Relaxed structures: I41/a ZrGeO4(103) on P63/mmc BN(0001)

1 cell of ZrGeO4(103) on 8 of BN(0001), with [010] along [11-20]; the film is strained by +2.8% and −3.8% in the plane and +1.0% along its normal. The learned potential PET-MAD placed the film on the substrate, for up to three pairs of terminations. DFT then relaxed up to 6 Å on each side of the interface, with the rest of the substrate held and the rest of the film rigid, and the same atoms of each slab alone.

The interface (48 B, 14 Ge, 48 N, 56 O and 14 Zr atoms), relaxed in r2SCAN+rVV10:
180
Lattice="-5.0046 0 0 2.5023 -8.6682 0 0 0 53.76" pbc="T T F"
N -1.235 -7.946 7.287
N 1.268 -7.946 7.287
B -2.486 -7.223 7.288
B 0.017 -7.223 7.288
N -2.486 -5.779 7.287
N 0.017 -5.779 7.287
B -1.234 -5.056 7.288
B 1.268 -5.056 7.288
N -3.737 -3.611 7.287
N -1.235 -3.611 7.287
B -2.486 -2.889 7.288
B 0.017 -2.889 7.288
N -2.486 -1.444 7.287
N 0.017 -1.444 7.287
B -3.737 -0.722 7.288
B -1.234 -0.722 7.288
B -1.261 -7.955 10.611
B 1.242 -7.955 10.611
N -2.512 -7.233 10.611
N -0.01 -7.233 10.611
B -2.512 -5.788 10.611
B -0.01 -5.788 10.611
N -1.261 -5.066 10.611
N 1.241 -5.066 10.611
B -3.763 -3.621 10.611
B -1.261 -3.621 10.611
N -2.512 -2.898 10.611
N -0.01 -2.898 10.611
B -2.512 -1.454 10.611
B -0.01 -1.454 10.611
N -3.763 -0.732 10.611
N -1.261 -0.732 10.611
N -1.251 -7.946 13.979
N 1.251 -7.946 13.979
B -2.502 -7.223 13.979
B 0 -7.223 13.979
N -2.502 -5.779 13.979
N 0 -5.779 13.979
B -1.251 -5.056 13.979
B 1.251 -5.056 13.979
N -3.753 -3.612 13.979
N -1.251 -3.612 13.979
B -2.502 -2.889 13.979
B 0 -2.889 13.979
N -2.502 -1.445 13.979
N 0 -1.445 13.979
B -3.753 -0.722 13.979
B -1.251 -0.722 13.979
B -1.251 -7.946 17.215
B 1.251 -7.946 17.215
N -2.502 -7.223 17.215
N 0 -7.223 17.215
B -2.502 -5.779 17.215
B 0 -5.779 17.215
N -1.251 -5.056 17.215
N 1.251 -5.056 17.215
B -3.753 -3.612 17.215
B -1.251 -3.612 17.215
N -2.502 -2.889 17.215
N 0 -2.889 17.215
B -2.502 -1.445 17.215
B 0 -1.445 17.215
N -3.753 -0.722 17.215
N -1.251 -0.722 17.215
N -1.25 -7.921 20.529
N 1.252 -7.921 20.528
B -2.501 -7.199 20.529
B 0.001 -7.199 20.53
N -2.501 -5.754 20.531
N 0.001 -5.754 20.529
B -1.25 -5.032 20.526
B 1.252 -5.032 20.527
N -3.752 -3.587 20.522
N -1.25 -3.587 20.523
B -2.501 -2.865 20.521
B 0.001 -2.865 20.522
N -2.501 -1.42 20.521
N 0.001 -1.42 20.521
B -3.752 -0.697 20.523
B -1.25 -0.697 20.523
B -1.241 -7.892 23.829
B 1.256 -7.893 23.83
N 0.007 -7.17 23.796
B 0.011 -5.729 23.844
N 1.26 -5.004 23.84
B -3.743 -3.56 23.796
B -1.243 -3.556 23.808
N -2.493 -2.837 23.788
N 0.011 -2.84 23.768
B -2.492 -1.394 23.804
B 0.009 -1.396 23.787
N -3.745 -0.671 23.826
N -1.24 -0.672 23.799
N -2.494 -7.172 23.869
B -2.495 -5.727 23.868
N -1.242 -5.002 23.88
O 0.599 -8.281 26.574
O -0.945 -2.375 26.637
O 0.396 -5.765 27.053
Ge -0.825 -0.775 27.209
O -3.552 -2.889 27.544
Zr -0.236 -4.037 27.647
Zr -0.307 -7.316 28.119
O -4.468 -0.092 28.108
O -1.695 -5.7 28.314
O -1.853 -0.786 28.879
Ge -2.852 -2.285 28.977
O -1.478 -3.361 29.298
O 0.8 -4.476 29.532
O 1.301 -7.087 29.567
Ge -2.802 -5.556 29.65
O -4.136 -1.957 30.157
O -1.175 -7.553 30.335
Zr -0.31 -0.217 30.398
Zr -0.343 -3.667 31.147
O -1.991 -5.073 31.156
O -1.504 -1.886 31.352
Ge -0.378 -7.052 31.839
O 0.497 -5.525 31.925
O 1 -8.16 32.032
O -4.163 -0.58 32.334
O -3.679 -3.247 32.489
Ge -2.808 -1.708 32.536
O -1.667 -6.847 33.049
O -1.186 -3.756 33.229
Zr -2.866 -5.112 33.26
Zr 2.181 -8.526 33.997
O -2.004 -1.213 34.031
O 0.985 -6.791 34.211
Ge -0.379 -3.261 34.722
O 0.492 -1.722 34.771
O 0.978 -4.388 34.925
O -1.66 -5.452 35.213
O -1.176 -8.118 35.367
Ge -0.305 -6.579 35.415
O -1.667 -3.05 35.927
O 1.317 -8.627 36.108
Zr -2.867 -1.316 36.139
O 0.499 -6.084 36.909
Zr -2.824 -4.729 36.875
O -4.02 -2.994 37.089
Ge 2.123 -8.133 37.601
O -2.01 -6.593 37.649
O -4.026 -0.591 37.803
O -1.661 -1.655 38.091
O -1.176 -4.322 38.246
Ge -0.305 -2.782 38.293
O 0.835 -7.922 38.806
Zr -0.364 -6.187 39.017
O 1.317 -4.83 38.986
O 0.499 -2.288 39.788
Zr -2.824 -0.932 39.754
O -1.518 -7.865 39.968
Ge -2.881 -4.336 40.479
O -2.01 -2.796 40.528
O -1.524 -5.462 40.681
O 0.842 -6.526 40.97
O -1.18 -0.509 41.087
Ge 2.203 -7.651 41.174
O 0.817 -4.148 41.661
Zr -0.346 -2.367 41.858
O -3.695 -0.968 41.852
Zr -0.369 -5.818 42.608
O -2.008 -7.148 42.68
O -1.549 -4.082 42.852
Ge -2.894 -0.469 43.357
O 0.523 -7.611 43.458
O -1.503 -1.562 43.475
O -4.227 -2.68 43.711
Ge -2.839 -3.743 44.017
O 1.169 -5.242 44.146
O -4.008 -0.331 44.686
Zr 2.125 -7.377 44.918
O -1.225 -5.942 44.916
Zr -0.46 -2.007 45.346
O -2.164 -3.131 45.458
Ge 0.143 -5.244 45.803
O -1.041 -0.281 45.991
O 0.222 -3.648 46.407
O 1.193 -6.419 46.469

The strained slab of I41/a ZrGeO4(103) alone (14 Ge, 56 O and 14 Zr atoms), relaxed in r2SCAN+rVV10:
84
Lattice="-5.0046 0 0 2.5023 -8.6682 0 0 0 33.6" pbc="T T F"
O 0.619 -8.28 6.838
O -0.894 -2.371 6.898
O 0.402 -5.747 7.336
Ge -0.814 -0.774 7.493
O -3.52 -2.886 7.847
Zr -0.212 -4.019 7.95
Zr -0.29 -7.31 8.384
O -4.456 -0.083 8.392
O -1.675 -5.689 8.613
O -1.837 -0.779 9.161
Ge -2.834 -2.278 9.283
O -1.452 -3.344 9.596
O 1.308 -7.079 9.849
O 0.823 -4.464 9.832
Ge -2.786 -5.554 9.946
O -4.122 -1.943 10.454
O -1.167 -7.542 10.626
Zr -0.298 -0.205 10.688
Zr -0.329 -3.658 11.445
O -1.978 -5.063 11.451
O -1.494 -1.874 11.644
Ge -0.368 -7.042 12.13
O 0.509 -5.515 12.22
O 1.012 -8.148 12.322
O -4.151 -0.568 12.629
O -3.667 -3.235 12.783
Ge -2.796 -1.696 12.83
O -1.655 -6.835 13.343
O -1.174 -3.744 13.523
Zr -2.854 -5.101 13.554
Zr 2.193 -8.514 14.291
O -1.992 -1.201 14.325
O 0.997 -6.779 14.505
Ge -0.367 -3.249 15.016
O -4.501 -1.71 15.065
O 0.99 -4.376 15.219
O -1.649 -5.44 15.507
O -1.164 -8.107 15.661
Ge -0.293 -6.567 15.709
O -1.655 -3.038 16.221
O 1.329 -8.615 16.402
Zr -2.855 -1.304 16.433
O 0.511 -6.072 17.203
Zr -2.812 -4.717 17.169
O -4.008 -2.982 17.383
Ge 2.135 -8.121 17.895
O -1.998 -6.581 17.944
O -4.014 -0.579 18.097
O -1.649 -1.643 18.386
O -1.164 -4.31 18.54
Ge -0.293 -2.771 18.587
O 0.847 -7.91 19.1
Zr -0.352 -6.175 19.311
O 1.328 -4.819 19.28
Zr -2.812 -0.92 20.048
O 0.511 -2.276 20.082
O -1.506 -7.854 20.262
Ge -2.869 -4.324 20.773
O -1.998 -2.784 20.822
O -1.512 -5.45 20.976
O 0.854 -6.514 21.264
O -1.168 -0.497 21.381
Ge -2.789 -7.639 21.468
O 0.829 -4.137 21.956
O -3.683 -0.956 22.147
Zr -0.335 -2.355 22.152
Zr -0.357 -5.806 22.902
O -1.996 -7.136 22.974
O -1.537 -4.07 23.146
Ge -2.882 -0.457 23.651
O 0.535 -7.599 23.752
O -1.491 -1.55 23.769
O -4.215 -2.669 24.006
Ge -2.827 -3.731 24.311
O 1.181 -5.23 24.44
O -3.996 -0.319 24.98
Zr -2.868 -7.365 25.212
O -1.213 -5.93 25.21
Zr -0.448 -1.995 25.641
O -2.152 -3.119 25.752
Ge 0.155 -5.233 26.097
O -1.028 -0.269 26.285
O 0.234 -3.636 26.701
O 1.205 -6.407 26.763

The interface (48 B, 14 Ge, 48 N, 56 O and 14 Zr atoms), relaxed in r2SCAN+rVV10:
180
Lattice="-5.0046 0 0 2.5023 -8.6682 0 0 0 53.76" pbc="T T F"
N -1.235 -7.946 7.306
N 1.268 -7.946 7.306
B -2.486 -7.223 7.306
B 0.017 -7.223 7.306
N -2.486 -5.779 7.306
N 0.017 -5.779 7.306
B -1.234 -5.056 7.306
B 1.268 -5.056 7.306
N -3.737 -3.611 7.306
N -1.235 -3.611 7.306
B -2.486 -2.889 7.306
B 0.017 -2.889 7.306
N -2.486 -1.444 7.306
N 0.017 -1.444 7.306
B -3.737 -0.722 7.306
B -1.234 -0.722 7.306
B -1.261 -7.955 10.629
B 1.242 -7.955 10.629
N -2.512 -7.233 10.629
N -0.01 -7.233 10.629
B -2.512 -5.788 10.629
B -0.01 -5.788 10.629
N -1.261 -5.066 10.629
N 1.241 -5.066 10.629
B -3.763 -3.621 10.629
B -1.261 -3.621 10.629
N -2.512 -2.898 10.629
N -0.01 -2.898 10.629
B -2.512 -1.454 10.629
B -0.01 -1.454 10.629
N -3.763 -0.732 10.629
N -1.261 -0.732 10.629
N -1.251 -7.946 13.998
N 1.251 -7.946 13.998
B -2.502 -7.223 13.998
B 0 -7.223 13.998
N -2.502 -5.779 13.998
N 0 -5.779 13.998
B -1.251 -5.056 13.998
B 1.251 -5.056 13.998
N -3.753 -3.612 13.998
N -1.251 -3.612 13.998
B -2.502 -2.889 13.998
B 0 -2.889 13.998
N -2.502 -1.445 13.998
N 0 -1.445 13.998
B -3.753 -0.722 13.998
B -1.251 -0.722 13.998
B -1.251 -7.946 17.233
B 1.251 -7.946 17.233
N -2.502 -7.223 17.233
N 0 -7.223 17.233
B -2.502 -5.779 17.233
B 0 -5.779 17.233
N -1.251 -5.056 17.233
N 1.251 -5.056 17.233
B -3.753 -3.612 17.233
B -1.251 -3.612 17.233
N -2.502 -2.889 17.233
N 0 -2.889 17.233
B -2.502 -1.445 17.233
B 0 -1.445 17.233
N -3.753 -0.722 17.233
N -1.251 -0.722 17.233
N -1.3 -7.994 20.548
N 1.203 -7.994 20.547
B -2.551 -7.272 20.547
B -0.048 -7.272 20.548
N -2.551 -5.827 20.548
N -0.048 -5.827 20.547
B -1.299 -5.105 20.548
B 1.202 -5.104 20.548
N -3.801 -3.66 20.546
N -1.299 -3.661 20.546
B -2.55 -2.938 20.546
B -0.048 -2.938 20.546
N -2.551 -1.493 20.546
N -0.048 -1.493 20.545
B -3.802 -0.771 20.546
B -1.299 -0.771 20.547
B -1.353 -8.052 23.839
N -0.104 -7.329 23.847
N 1.15 -5.157 23.84
N -0.101 -2.993 23.845
B -0.106 -1.551 23.838
B -2.602 -1.548 23.836
N -3.857 -0.828 23.844
N -1.353 -0.825 23.831
B 1.147 -8.052 23.856
N -2.603 -7.327 23.882
B -2.606 -5.877 23.851
B -0.101 -5.879 23.863
N -1.355 -5.16 23.853
B -3.855 -3.714 23.856
B -1.351 -3.715 23.858
N -2.602 -2.99 23.86
O 0.071 -5.983 26.56
O -2.801 -0.23 26.778
O -3.939 -3.399 26.941
Ge -0.9 -7.26 27.142
O -0.302 -1.058 27.236
Ge -3.723 -1.743 27.341
O -2.575 -7.072 27.583
Zr 1.397 -5.167 27.954
O -1.793 -4.234 28.028
Zr -1.183 -0.277 28.785
O -0.074 -7.211 28.861
O -2.831 -1.605 28.892
Ge -1.175 -3.64 29.512
O 0.261 -4.701 29.679
O -0.347 -2.092 29.651
O -2.567 -5.897 29.986
O -2.068 -8.517 30.134
Ge -1.217 -6.986 30.25
O -2.461 -3.454 30.739
Zr -3.685 -1.716 30.94
O -2.079 -0.266 30.918
Zr 1.362 -5.1 31.648
O -0.335 -6.439 31.658
O 0.171 -3.379 31.905
Ge 1.288 -8.508 32.39
O -2.845 -6.969 32.439
O 0.143 -0.966 32.593
O -2.495 -2.03 32.881
O -2.011 -4.697 33.035
Ge -1.14 -3.158 33.083
O 0 -8.297 33.595
Zr -1.199 -6.563 33.807
O 0.481 -5.206 33.776
Zr -3.659 -1.308 34.544
O -0.336 -2.663 34.577
O -2.353 -8.241 34.757
Ge 1.288 -4.712 35.269
O -2.845 -3.172 35.318
O -2.359 -5.838 35.471
O 0.007 -6.902 35.76
O -2.011 -0.901 35.914
Ge 1.362 -8.029 35.961
O 0 -4.5 36.474
Zr -1.199 -2.766 36.685
O -4.523 -1.409 36.654
Zr -1.156 -6.179 37.422
O 2.166 -7.535 37.456
O -2.353 -4.444 37.636
Ge -3.716 -0.915 38.147
O -0.343 -8.043 38.196
O -2.359 -2.041 38.35
O 0.007 -3.105 38.638
O 0.491 -5.772 38.792
Ge -3.642 -4.233 38.84
O 0 -0.704 39.352
O -2.021 -6.281 39.533
Zr 1.303 -7.637 39.564
O -2.839 -3.738 40.334
Zr -1.156 -2.382 40.3
O -2.353 -0.647 40.514
Ge -1.247 -5.81 41.054
O -0.351 -4.266 41.069
O 0.139 -6.889 41.278
O -2.496 -7.909 41.499
O 0.472 -1.961 41.624
Ge -3.691 -0.403 41.642
O -2.527 -5.548 42.271
Zr -3.724 -3.85 42.399
O -2.022 -2.536 42.401
O -2.795 -0.039 43.125
Zr 1.289 -7.172 43.308
O 0.102 -5.396 43.464
Ge -1.233 -1.833 43.794
O -0.283 -0.362 43.828
O 0.196 -2.889 44.05
O -2.519 -4.171 44.534
O -2.044 -6.761 44.724
Ge -1.119 -5.258 44.764
Zr -1.097 -8.633 45.12
O 0.434 -7.445 45.191
O -2.304 -1.71 45.16
Zr -3.849 -3.129 45.797
O -0.279 -4.561 46.147
O -4.367 -1.377 46.455

The strained slab of I41/a ZrGeO4(103) alone (14 Ge, 56 O and 14 Zr atoms), relaxed in r2SCAN+rVV10:
84
Lattice="-5.0046 0 0 2.5023 -8.6682 0 0 0 33.6" pbc="T T F"
O 0.07 -6.012 6.832
O -2.862 -0.242 7.023
O -3.949 -3.393 7.258
Ge -0.907 -7.27 7.445
O -0.336 -1.073 7.573
Ge -3.744 -1.736 7.659
O -2.58 -7.075 7.899
Zr 1.377 -5.167 8.245
O -1.804 -4.248 8.343
Zr -1.178 -0.268 9.121
O -0.083 -7.22 9.162
O -2.841 -1.584 9.202
Ge -1.181 -3.643 9.82
O 0.255 -4.706 9.984
O -0.351 -2.096 9.977
O -2.575 -5.903 10.3
O -2.066 -8.517 10.458
Ge -1.219 -6.982 10.559
O -2.466 -3.456 11.048
O -2.079 -0.265 11.235
Zr -3.686 -1.719 11.256
O -0.332 -6.439 11.966
Zr 1.363 -5.102 11.961
O 0.173 -3.382 12.22
Ge 1.291 -8.509 12.706
O -2.842 -6.97 12.754
O 0.146 -0.967 12.908
O -2.493 -2.031 13.196
O -2.008 -4.698 13.351
Ge -1.137 -3.159 13.398
O 0.003 -8.298 13.911
Zr -1.196 -6.564 14.122
O 0.484 -5.207 14.091
O -0.333 -2.664 14.892
Zr -3.656 -1.309 14.859
O -2.35 -8.242 15.072
Ge 1.291 -4.713 15.584
O -2.842 -3.173 15.633
O -2.356 -5.839 15.786
O 0.01 -6.903 16.075
O -2.008 -0.902 16.229
Ge 1.365 -8.03 16.276
O 0.003 -4.502 16.789
Zr -1.196 -2.767 17
O -4.52 -1.41 16.97
Zr -1.153 -6.18 17.737
O 2.169 -7.536 17.771
O -2.35 -4.445 17.951
O -0.34 -8.044 18.511
Ge -3.713 -0.916 18.463
O -2.356 -2.042 18.665
O 0.01 -3.106 18.953
O 0.494 -5.773 19.108
Ge -3.64 -4.234 19.155
O 0.003 -0.705 19.668
O -2.018 -6.282 19.848
Zr 1.306 -7.638 19.879
O -2.836 -3.739 20.649
Zr -1.153 -2.384 20.616
O -2.35 -0.648 20.829
Ge -1.244 -5.811 21.369
O -0.348 -4.267 21.384
O 0.142 -6.89 21.593
O -2.493 -7.91 21.814
O 0.475 -1.962 21.939
Ge -3.688 -0.404 21.957
O -2.524 -5.549 22.586
Zr -3.721 -3.851 22.715
O -2.019 -2.537 22.717
O -2.792 -0.04 23.441
Zr 1.292 -7.173 23.623
O 0.105 -5.397 23.78
Ge -1.23 -1.833 24.109
O -0.28 -0.363 24.143
O 0.199 -2.89 24.365
O -2.516 -4.172 24.849
O -2.042 -6.762 25.039
Ge -1.116 -5.259 25.079
Zr -1.094 -8.634 25.435
O 0.437 -7.446 25.506
O -2.302 -1.711 25.475
Zr -3.846 -3.13 26.112
O -0.276 -4.561 26.462
O -4.364 -1.379 26.77

The interface (48 B, 14 Ge, 48 N, 56 O and 14 Zr atoms), relaxed in r2SCAN+rVV10:
180
Lattice="-5.0046 0 0 2.5023 -8.6682 0 0 0 51.84" pbc="T T F"
N -1.235 -7.946 6.582
N 1.268 -7.946 6.582
B -2.486 -7.223 6.582
B 0.017 -7.223 6.582
N -2.486 -5.779 6.582
N 0.017 -5.779 6.582
B -1.234 -5.056 6.582
B 1.268 -5.056 6.582
N -3.737 -3.611 6.582
N -1.235 -3.611 6.582
B -2.486 -2.889 6.582
B 0.017 -2.889 6.582
N -2.486 -1.444 6.582
N 0.017 -1.444 6.582
B -3.737 -0.722 6.582
B -1.234 -0.722 6.582
B -1.261 -7.955 9.905
B 1.242 -7.955 9.905
N -2.512 -7.233 9.905
N -0.01 -7.233 9.905
B -2.512 -5.788 9.905
B -0.01 -5.788 9.905
N -1.261 -5.066 9.905
N 1.241 -5.066 9.905
B -3.763 -3.621 9.905
B -1.261 -3.621 9.905
N -2.512 -2.898 9.905
N -0.01 -2.898 9.905
B -2.512 -1.454 9.905
B -0.01 -1.454 9.905
N -3.763 -0.732 9.905
N -1.261 -0.732 9.905
N -1.251 -7.946 13.274
N 1.251 -7.946 13.274
B -2.502 -7.223 13.274
B 0 -7.223 13.274
N -2.502 -5.779 13.274
N 0 -5.779 13.274
B -1.251 -5.056 13.274
B 1.251 -5.056 13.274
N -3.753 -3.612 13.274
N -1.251 -3.612 13.274
B -2.502 -2.889 13.274
B 0 -2.889 13.274
N -2.502 -1.445 13.274
N 0 -1.445 13.274
B -3.753 -0.722 13.274
B -1.251 -0.722 13.274
B -1.251 -7.946 16.509
B 1.251 -7.946 16.509
N -2.502 -7.223 16.509
N 0 -7.223 16.509
B -2.502 -5.779 16.509
B 0 -5.779 16.509
N -1.251 -5.056 16.509
N 1.251 -5.056 16.509
B -3.753 -3.612 16.509
B -1.251 -3.612 16.509
N -2.502 -2.889 16.509
N 0 -2.889 16.509
B -2.502 -1.445 16.509
B 0 -1.445 16.509
N -3.753 -0.722 16.509
N -1.251 -0.722 16.509
N -1.298 -7.943 19.837
N 1.204 -7.943 19.829
B -2.55 -7.221 19.831
B -0.046 -7.221 19.83
N -2.549 -5.776 19.81
N -0.047 -5.776 19.812
B -1.298 -5.055 19.807
B 1.204 -5.055 19.806
N -3.8 -3.609 19.805
N -1.298 -3.609 19.802
B -2.549 -2.887 19.811
B -0.047 -2.886 19.812
N -2.549 -1.442 19.837
N -0.047 -1.441 19.827
B -3.801 -0.718 19.832
B -1.298 -0.717 19.83
N -1.319 -5.065 22.98
B -3.829 -3.631 23.01
B -1.312 -3.63 22.987
N -2.572 -2.902 23.049
N -0.066 -2.896 22.95
B -2.564 -5.8 23.078
B -0.075 -5.797 23.082
N 1.182 -5.067 23.089
B -2.578 -1.466 23.146
B -1.319 -7.927 23.246
N -2.559 -7.227 23.184
N -0.075 -7.219 23.249
B -0.067 -1.481 23.212
N -3.819 -0.741 23.308
N -1.331 -0.776 23.419
B 1.202 -7.902 23.664
O 1.252 -7.832 25.254
O -0.463 -2.448 25.655
Zr -1.906 -1.043 25.793
O -0.863 -8.19 26.515
O -1.083 -5.198 26.537
Zr 0.399 -6.436 26.604
O -3.621 -4.589 27.03
Ge 0.428 -3.111 26.997
O -3.185 -1.994 27.152
O -0.932 -0.695 27.596
Ge -1.985 -8.353 27.845
O -2.877 -6.845 27.853
O -0.773 -3.204 28.308
Zr -1.965 -4.984 28.425
O -0.376 -6.495 28.582
Zr -1.974 -1.633 29.277
O -3.683 -0.335 29.266
O -3.169 -3.339 29.438
O 1.343 -8.429 30.067
Ge 0.509 -6.87 30.062
O -3.178 -5.719 30.205
O -0.811 -4.696 30.447
O -0.346 -2.051 30.647
Ge 0.552 -3.586 30.653
O -0.834 -7.11 31.186
O -2.855 -1.533 31.366
Zr -4.535 -0.176 31.397
Zr -1.991 -5.431 32.134
O -3.673 -4.075 32.168
O 1.818 -7.166 32.348
O -1.177 -3.567 32.908
Ge -2.048 -2.027 32.859
O -0.691 -0.901 33.062
O -0.827 -8.505 33.35
O -0.343 -5.838 33.504
Ge 0.528 -7.378 33.552
O -3.336 -2.238 34.064
O -2.855 -5.329 34.245
Zr 0.469 -3.973 34.276
O 1.332 -7.872 35.046
Zr -4.493 -0.559 35.012
O -0.684 -2.295 35.226
Ge -2.048 -5.824 35.738
O -1.177 -7.363 35.786
O -0.691 -4.698 35.94
O -3.329 -3.634 36.228
Ge -1.974 -2.506 36.43
O -2.845 -0.967 36.383
O 1.669 -6.035 36.943
O -0.353 -0.458 37.123
Zr 0.469 -7.769 37.154
Zr 0.512 -4.356 37.891
O -1.17 -3.001 37.925
O -0.684 -6.091 38.105
Ge -4.55 -0.952 38.616
O -3.679 -2.492 38.665
O -0.691 -8.494 38.819
O 1.675 -7.43 39.107
Ge -1.974 -6.303 39.309
O -2.845 -4.763 39.261
O -0.834 -1.163 39.821
O -0.352 -4.224 40.047
Zr -2.047 -2.89 40.053
Zr 0.505 -8.176 40.758
O -1.106 -6.73 40.777
O -3.208 -1.246 40.97
Ge 0.537 -4.773 41.449
O 1.387 -6.305 41.56
O -3.118 -3.688 41.71
O 2.177 -8.552 42.041
O -0.94 -2.492 42.038
Ge -4.501 -1.433 42.189
O -0.337 -8.041 42.812
O -0.598 -5.011 42.846
Zr -2.003 -6.727 42.89
O -3.88 -2.038 43.665
Zr -2.051 -2.951 43.778
O -3.098 -4.864 44.111
Ge 0.575 -8.189 44.349
O -2.825 -7.543 44.452
Ge 0.232 -5.06 44.556
O -1.751 -1.175 44.78
O -0.3 -6.701 45.001
O -0.747 -3.81 45.185

The strained slab of I41/a ZrGeO4(103) alone (14 Ge, 56 O and 14 Zr atoms), relaxed in r2SCAN+rVV10:
84
Lattice="-5.0046 0 0 2.5023 -8.6682 0 0 0 33.6" pbc="T T F"
O 1.191 -7.864 6.823
O -0.369 -2.366 7.143
Zr -1.814 -0.949 7.476
O -0.857 -8.186 8.131
O -1.074 -5.226 8.097
Zr 0.438 -6.447 8.159
Ge 0.465 -3.073 8.524
O -3.607 -4.572 8.567
O -3.143 -1.981 8.761
O -0.866 -0.692 9.235
O -2.876 -6.834 9.449
Ge -1.934 -8.309 9.491
O -0.748 -3.197 9.832
Zr -1.938 -4.972 9.973
O -0.369 -6.514 10.158
Zr -1.941 -1.651 10.882
O -3.639 -0.335 10.886
O -3.135 -3.347 11.017
Ge 0.535 -6.871 11.638
O 1.381 -8.427 11.656
O -3.161 -5.711 11.789
O -0.788 -4.696 12.014
Ge 0.59 -3.609 12.234
O -0.307 -2.067 12.225
O -0.799 -7.116 12.774
O -2.82 -1.539 12.954
Zr -4.501 -0.182 12.985
Zr -1.956 -5.437 13.722
O -3.638 -4.082 13.756
O 1.852 -7.172 13.936
Ge -2.013 -2.033 14.447
O -1.143 -3.573 14.496
O -0.656 -0.907 14.65
O -0.793 -8.511 14.938
Ge 0.563 -7.384 15.14
O -0.309 -5.844 15.092
O -3.301 -2.244 15.652
O -2.82 -5.336 15.833
Zr 0.504 -3.979 15.864
O 1.366 -7.878 16.634
Zr -4.458 -0.566 16.601
O -0.65 -2.301 16.814
Ge -2.013 -5.83 17.326
O -1.143 -7.37 17.375
O -0.656 -4.704 17.528
O -3.295 -3.64 17.817
Ge -1.94 -2.512 18.018
O -2.811 -0.973 17.971
O 1.703 -6.041 18.531
Zr 0.504 -7.776 18.742
O -0.318 -0.464 18.711
Zr 0.546 -4.362 19.479
O -1.136 -3.007 19.513
O -0.65 -6.098 19.693
Ge -4.516 -0.959 20.204
O -3.645 -2.498 20.253
O -0.656 -8.501 20.407
O 1.71 -7.437 20.695
O -2.811 -4.77 20.849
Ge -1.94 -6.309 20.897
O -0.799 -1.17 21.41
O -0.318 -4.23 21.635
Zr -2.013 -2.897 21.641
Zr 0.54 -8.182 22.346
O -1.071 -6.736 22.365
O -3.174 -1.252 22.558
Ge 0.571 -4.779 23.037
O 1.422 -6.312 23.148
O -3.084 -3.695 23.299
O 2.212 -8.558 23.629
O -0.905 -2.499 23.626
Ge -4.467 -1.439 23.777
O -0.303 -8.047 24.401
O -0.563 -5.017 24.434
Zr -1.969 -6.733 24.478
O -3.846 -2.045 25.253
Zr -2.016 -2.957 25.366
O -3.063 -4.87 25.7
Ge 0.61 -8.195 25.937
O -2.79 -7.549 26.041
Ge 0.266 -5.066 26.145
O -1.717 -1.181 26.368
O -0.266 -6.707 26.589
O -0.713 -3.817 26.773
